Relaxed structures from a DFT study of these cases:
- perovskite SrTiO3 with 4 Y for Sr and 4 Al for Ti in 8 formula units; one quasi-random cell, stress-free
- perovskite YAlO3; stress-free

They can include metastable forms, forms that only their symmetry keeps from distorting, and reference structures, such as a clean host or a free molecule. Many lattices were held, and may come from another functional. Learned potentials proposed many of the starting structures, and made any amorphous part.

A crystal, started in the perovskite structure (4 Al, 24 O, 4 Sr, 4 Ti and 4 Y atoms), loosely relaxed in PBEsol with the lattice free:
40
Lattice="7.5977 0.0083 0.0015 0.0084 7.5665 0.0054 0.0015 0.0054 7.5794" pbc="T T T"
O 2.4 1.612 0.004
Y 3.659 3.816 0.037
O 2.029 5.981 0.022
Y 3.86 7.392 0.008
Sr 7.541 7.448 0.014
O 1.792 3.775 1.5
O 7.581 1.75 1.602
O 5.435 7.554 1.638
Ti 1.909 1.904 1.901
Ti 5.698 1.901 1.92
O 3.801 5.39 1.854
Al 1.916 5.646 1.904
Al 5.693 5.676 1.895
O 0.015 5.736 1.997
O 2.087 7.557 2.15
O 5.887 3.812 2.212
O 3.788 2.215 2.263
Sr 3.934 0.057 3.806
O 5.935 1.699 3.794
O 1.495 2.26 3.792
Y 4.035 3.949 3.806
Y 7.527 4.002 3.765
O 1.96 5.228 3.784
O 5.63 5.815 3.796
Sr 0.062 7.567 3.789
O 3.793 2.216 5.322
O 5.908 3.787 5.342
O 2.099 7.563 5.446
O 7.593 5.764 5.613
Ti 1.875 1.927 5.684
Al 5.671 1.922 5.69
O 3.827 5.391 5.728
Ti 1.909 5.662 5.689
Al 5.693 5.679 5.694
O 5.42 0.021 5.958
O 7.587 1.754 5.97
O 1.798 3.779 6.127
O 5.309 2.22 7.568
Sr 7.419 3.788 7.577
O 5.597 5.46 7.581

A crystal, started in the perovskite structure (4 Al, 24 O, 4 Sr, 4 Ti and 4 Y atoms), loosely relaxed in PBEsol with the lattice free:
40
Lattice="7.6176 -0.0092 -0.0323 -0.0092 7.5811 0.0007 -0.0322 0.0007 7.5648" pbc="T T T"
O 1.709 2.257 -0.005
Sr 7.446 3.821 0.038
O 1.776 5.332 0.006
Y 3.644 3.846 0.162
O 3.784 1.579 1.47
O 3.771 5.939 1.558
O 5.349 3.773 1.667
O 1.621 7.563 1.701
Ti 5.672 1.86 1.821
Al 5.659 5.637 1.849
Ti 1.886 1.845 1.899
Al 1.888 5.646 1.899
O 5.866 7.539 1.97
O 2.357 3.782 2.135
O 7.587 5.331 2.115
O 7.599 2.211 2.175
Sr 3.889 7.496 3.648
O 5.454 5.398 3.74
Sr 0 7.503 3.681
O 2.218 1.677 3.775
O 5.39 2.106 3.759
O 2.096 5.873 3.768
Y 7.33 3.823 3.851
Y 3.752 3.775 3.989
O 1.631 3.767 5.213
O 7.584 1.68 5.396
O 7.559 5.818 5.459
Al 5.655 1.885 5.646
Ti 1.839 5.656 5.647
O 5.372 7.552 5.597
Ti 1.843 1.882 5.679
O 5.938 3.758 5.654
Al 5.649 5.634 5.652
O 3.777 2.279 5.927
O 3.77 5.287 5.853
O 2.177 7.567 6.02
Sr 7.555 7.494 7.429
O 5.867 1.715 7.506
O 5.742 5.803 7.524
Y 4.011 7.472 7.475

A crystal, started in the perovskite structure (4 Al, 24 O, 4 Sr, 4 Ti and 4 Y atoms), relaxed in PBEsol with the lattice free:
40
Lattice="7.6058 -0.0416 -0.0017 -0.0416 7.5857 0.0044 -0.0017 0.0044 7.5526" pbc="T T T"
Sr 0.099 3.772 0.011
O 2.061 6.033 0.005
O 3.812 1.609 1.439
O 2.268 3.794 1.541
O 5.803 7.527 1.698
O 7.573 5.394 1.824
Ti 5.715 1.849 1.887
Ti 1.917 1.874 1.876
Al 5.648 5.641 1.87
Al 1.891 5.67 1.879
O 5.35 3.77 2.035
O 3.76 5.88 2.061
O 1.714 0.008 2.156
O 0.016 2.241 2.222
Y 3.775 4.056 3.724
Sr 3.78 0.048 3.766
Sr 7.458 -0.032 3.779
O 5.471 1.778 3.772
O 2.381 2.226 3.77
Y 7.349 3.942 3.771
O 1.752 5.217 3.751
O 5.786 5.645 3.765
O 0.004 2.224 5.311
O 1.72 0.009 5.361
O 5.35 3.75 5.466
O 3.77 5.866 5.469
Ti 1.902 1.903 5.651
Al 5.694 1.867 5.654
O 7.553 5.401 5.716
Al 5.649 5.645 5.657
Ti 1.89 5.685 5.672
O 5.779 7.548 5.85
O 2.244 3.792 6.007
O 3.813 1.628 6.093
O 1.565 1.701 7.539
O 5.927 2.097 7.527
Y 3.981 3.576 7.525
O 5.393 5.485 7.536
Sr -0.023 7.439 7.549
Y 3.977 7.387 7.539

A crystal, started in the perovskite structure (4 Al, 24 O, 4 Sr, 4 Ti and 4 Y atoms), relaxed in r2SCAN+rVV10 with the lattice free:
40
Lattice="7.6053 -0.0251 0.0001 -0.0251 7.5822 0.0058 0.0001 0.0057 7.5627" pbc="T T T"
Sr 0.078 3.781 0.01
O 2.061 6.017 0.01
O 3.811 1.629 1.449
O 2.253 3.798 1.552
O -0.016 5.444 1.85
O 5.814 7.537 1.753
Ti 1.92 1.872 1.874
Ti 5.718 1.863 1.886
Al 1.91 5.669 1.883
Al 5.666 5.654 1.877
O 5.372 3.788 1.988
O 3.78 5.872 2.03
O 1.73 0.004 2.15
O 0.013 2.224 2.227
Y 3.821 4.025 3.733
Sr 3.8 0.04 3.77
O 5.433 1.86 3.782
O 2.358 2.23 3.776
Y 7.399 3.947 3.778
O 1.798 5.236 3.755
O 5.777 5.62 3.772
Sr 7.442 7.551 3.79
O -0.002 2.209 5.323
O 1.734 0.011 5.378
O 5.372 3.767 5.532
O 3.793 5.861 5.515
Ti 1.905 1.902 5.664
Al 5.694 1.882 5.662
O 7.565 5.429 5.705
Ti 1.908 5.684 5.681
Al 5.668 5.66 5.665
O 5.788 7.563 5.81
O 2.231 3.795 6.011
O 3.815 1.652 6.092
O 5.934 2.062 7.537
Y 3.984 3.629 7.537
O 5.45 5.54 7.549
Y 3.975 7.399 7.549
O 1.568 1.697 7.551
Sr 7.576 7.416 7.558

A crystal, started in the perovskite structure (4 Al, 24 O, 4 Sr, 4 Ti and 4 Y atoms), relaxed in LDA with the lattice free:
40
Lattice="7.5379 -0.0384 -0.0014 -0.0384 7.52 0.0045 -0.0014 0.0045 7.4869" pbc="T T T"
Sr 0.102 3.741 0.011
O 2.038 5.979 0.007
O 3.78 1.6 1.423
O 2.245 3.762 1.527
O 5.752 7.464 1.689
O 7.506 5.353 1.812
Ti 5.666 1.835 1.868
Ti 1.901 1.858 1.862
Al 1.873 5.622 1.864
Al 5.602 5.596 1.853
O 5.309 3.742 2.013
O 3.728 5.83 2.036
O 1.702 0.004 2.14
O 0.017 2.22 2.206
Sr 3.751 0.046 3.734
Sr 7.389 -0.028 3.745
O 5.416 1.777 3.742
O 2.364 2.206 3.736
Y 7.279 3.906 3.739
Y 3.748 4.019 3.694
O 1.739 5.169 3.718
O 5.728 5.601 3.732
O 1.707 0.008 5.31
O 0.003 2.201 5.263
O 5.309 3.723 5.424
O 3.741 5.816 5.429
Ti 1.887 1.886 5.602
Al 5.646 1.853 5.606
Ti 1.872 5.635 5.62
Al 5.602 5.602 5.609
O 7.485 5.36 5.663
O 5.73 7.486 5.794
O 3.782 1.618 6.043
O 2.224 3.759 5.955
O 1.55 1.682 7.474
O 5.883 2.078 7.46
Y 3.949 3.554 7.46
O 5.356 5.443 7.471
Y 3.935 7.32 7.475
Sr -0.024 7.374 7.484
